Relaxed structures: P4/mmm FePt(101) on P63/mmc WS2(0001)

2 cells of FePt(101) on 3 of WS2(0001), with [11-1] along [1-100]; the film is strained by +3.2% and +0.6% in the plane and −2.1% along its normal. The learned potential PET-MAD placed the film on the substrate, for up to three pairs of terminations. DFT then relaxed up to 6 Å on each side of the interface, with the rest of the substrate held and the rest of the film rigid, and the same atoms of each slab alone.

The interface (12 Fe, 12 Pt, 24 S and 12 W atoms), relaxed in r2SCAN+rVV10:
60
Lattice="0 5.4861 0 -4.7511 -2.7431 0 0 0 48" pbc="T T F"
S -4.75 0.913 6.635
S -1.582 0.913 6.635
S -3.166 3.656 6.635
W -3.168 1.827 8.197
W -0.001 1.827 8.197
W -1.584 4.57 8.197
S -3.167 -1.829 9.759
S -1.584 0.914 9.759
S 0 3.657 9.759
S -1.584 -0.914 12.812
S -3.167 1.829 12.812
S 0 1.829 12.812
W -3.167 -1.829 14.374
W -1.584 0.914 14.374
W 0 3.657 14.374
S -1.584 -0.914 15.936
S -3.167 1.829 15.936
S 0 1.829 15.936
S -3.167 -1.829 19.022
S -1.584 0.914 19.022
S 0 3.657 19.022
W -1.584 -0.914 20.584
W -3.167 1.829 20.584
W 0 1.829 20.584
S -3.167 -1.829 22.145
S -1.584 0.914 22.145
S 0 3.657 22.145
S -4.668 -0.965 25.284
S -3.105 1.807 25.285
S -1.536 4.526 25.282
W -4.689 0.877 26.831
W -1.52 0.873 26.831
W -3.096 3.615 26.882
S -4.724 -0.929 28.42
S -3.104 1.729 28.431
S -1.468 4.562 28.431
Pt -0.954 -0.481 30.75
Pt -3.227 1.064 30.756
Fe -3.341 -1.811 30.95
Fe -0.826 2.25 30.878
Fe -1.656 0.96 32.907
Fe -4.09 2.359 32.91
Pt -4.027 -0.349 32.973
Pt -1.686 3.692 32.99
Fe -2.494 -0.464 35.121
Pt -0.125 0.907 35.109
Pt -2.51 2.261 35.121
Fe -0.122 3.651 35.132
Fe -3.33 -1.908 37.282
Pt -0.955 -0.536 37.282
Pt -3.33 0.835 37.282
Fe -0.955 2.207 37.282
Pt -4.164 -0.609 39.433
Fe -1.788 0.763 39.433
Fe -4.164 2.134 39.433
Pt -1.788 3.506 39.433
Fe -2.622 -0.681 41.585
Pt -0.246 0.691 41.585
Pt -2.622 2.062 41.585
Fe -0.246 3.434 41.585

The strained slab of P4/mmm FePt(101) alone (12 Fe and 12 Pt atoms), relaxed in r2SCAN+rVV10:
24
Lattice="0 5.4861 0 -4.7511 -2.7431 0 0 0 24" pbc="T T F"
Pt -3.062 0.93 6.628
Fe -0.722 2.24 6.648
Fe -3.098 3.612 6.648
Pt -0.686 5.045 6.628
Fe -1.551 0.805 8.746
Fe -3.926 2.177 8.746
Pt -3.929 -0.57 8.76
Pt -1.553 3.544 8.76
Pt -4.746 -1.986 10.921
Fe -2.364 -0.604 10.904
Fe -4.74 0.768 10.904
Pt -2.371 2.128 10.921
Pt -3.202 0.688 13.076
Fe -0.827 2.059 13.076
Fe -3.202 3.431 13.076
Pt -0.827 4.802 13.076
Pt -4.036 -0.756 15.227
Fe -1.66 0.616 15.227
Fe -4.036 1.987 15.227
Pt -1.66 3.358 15.227
Fe -2.494 -0.828 17.379
Pt -0.118 0.543 17.379
Pt -2.494 1.915 17.379
Fe -0.118 3.286 17.379
